Relaxed structures: Im-3m V(100) on I41md NbAs(001)

5 cells of V(100) on 4 of NbAs(001), with [012] along [010]; the film is strained by +3.7% and +3.7% in the plane and −3.5% along its normal. The learned potential PET-MAD placed the film on the substrate, for up to three pairs of terminations. DFT then relaxed up to 6 Å on each side of the interface, with the rest of the substrate held and the rest of the film rigid, and the same atoms of each slab alone.

The strained slab of Im-3m V(100) alone (V40), relaxed in r2SCAN+rVV10:
40
Lattice="6.9071 0 0 0 6.9071 0 0 0 23.04" pbc="T T F"
V 0.711 0.336 6.735
V 3.473 1.717 6.735
V 6.236 3.099 6.735
V 2.092 4.48 6.735
V 4.855 5.862 6.735
V 5.546 1.027 7.948
V 1.402 2.409 7.948
V 4.165 3.79 7.948
V 0.02 5.171 7.948
V 2.783 6.553 7.948
V 0.712 0.337 9.405
V 3.475 1.718 9.405
V 6.238 3.1 9.405
V 2.094 4.481 9.405
V 4.856 5.863 9.405
V 5.55 1.028 10.844
V 1.405 2.409 10.844
V 4.168 3.791 10.844
V 0.024 5.172 10.844
V 2.787 6.553 10.844
V 0.716 0.337 12.212
V 3.479 1.719 12.212
V 6.242 3.1 12.212
V 2.098 4.481 12.212
V 4.861 5.863 12.212
V 5.55 1.029 13.683
V 1.406 2.41 13.683
V 4.169 3.792 13.683
V 0.025 5.173 13.683
V 2.787 6.554 13.683
V 0.714 0.338 15.139
V 3.477 1.72 15.139
V 6.239 3.101 15.139
V 2.095 4.483 15.139
V 4.858 5.864 15.139
V 5.549 1.027 16.378
V 1.405 2.408 16.378
V 4.168 3.789 16.378
V 0.024 5.171 16.378
V 2.787 6.552 16.378
